Relaxed point defects in Rb2CoTe3O12 (P4332)

Each is one defect in a periodic cell, named by the atoms that it adds and removes. Nearby atoms may have rearranged, and its site needn't be the most stable one. Unless it was free, the lattice is the bulk crystal's, which may come from another functional.

One O vacancy (Co4O47Rb8Te12, net moment 6 μB), relaxed in r2SCAN+U:
71
Lattice="-9.9756 0 0 -9.9756 0 -9.9756 -19.9511 -9.9937 0" pbc="T T T"
O -28.961 -7.375 -9.937
Rb -24.869 -5.066 -9.949
O -27.96 -4.893 -9.897
O -36.865 -9.917 -9.82
O -20.042 -3.024 -9.807
O -14.975 -2.118 -9.78
Rb -19.885 -0.034 -9.846
O -32.244 -7.603 -9.52
O -17.526 -2.476 -9.295
Te -33.607 -8.741 -8.828
Co -31.026 -6.396 -8.698
Te -16.259 -1.196 -8.594
Te -18.762 -3.769 -8.523
O -34.84 -9.991 -7.95
O -19.953 -5.099 -7.923
O -24.389 -7.479 -7.57
O -22.526 -5.517 -7.616
O -32.383 -9.538 -7.536
O -30.356 -7.639 -7.512
Rb -27.429 -7.582 -7.452
O -17.467 -4.512 -7.277
O -19.423 -2.562 -7.258
Rb -12.442 -2.556 -7.317
O -15.499 -2.47 -7.318
O -17.423 -0.525 -7.249
O -25.028 -5 -6.896
O -9.953 -0.144 -6.829
Te -31.116 -8.804 -6.273
Te -23.633 -6.199 -6.3
Co -8.699 -1.263 -6.061
Te -16.209 -3.722 -6.012
O -22.427 -7.536 -5.573
O -17.435 -2.464 -5.317
O -24.974 -7.034 -5.133
Rb -20.004 -4.959 -5.055
O -29.924 -8.002 -4.984
O -22.921 -5.012 -4.995
O -12.03 -0.023 -5.01
Rb -15.053 -0.099 -4.91
O -14.863 -3.113 -4.838
O -9.903 -1.949 -4.818
O -16.897 -4.977 -4.659
O -8.049 -0.038 -4.743
O -27.472 -7.447 -4.411
O -12.385 -2.618 -4.369
Co -13.62 -3.905 -3.675
Te -11.271 -1.252 -3.726
Te -28.737 -8.698 -3.631
Te -26.03 -6.417 -3.63
O -14.691 -5.32 -2.951
O -30.207 -9.759 -2.946
O -25.376 -7.926 -2.704
O -19.588 -7.154 -2.655
O -12.217 -4.573 -2.562
Rb -22.518 -7.56 -2.507
O -12.628 -0.629 -2.516
Rb -7.405 -2.33 -2.44
O -14.374 -2.911 -2.334
O -19.43 -4.51 -2.186
O -10.477 -2.208 -2.236
O -27.753 -9.237 -2.133
O -17.121 -6.004 -2.002
O -5.197 -0.451 -1.955
Co -26.105 -8.888 -1.268
Te -11.08 -3.756 -1.303
Te -18.871 -6.077 -1.215
Te -13.825 -1.472 -1.231
O -20.9 -5.53 -0.478
O -12.521 -2.787 -0.43
O -24.867 -8.076 -0.12
O -3.032 -0.176 -0.021
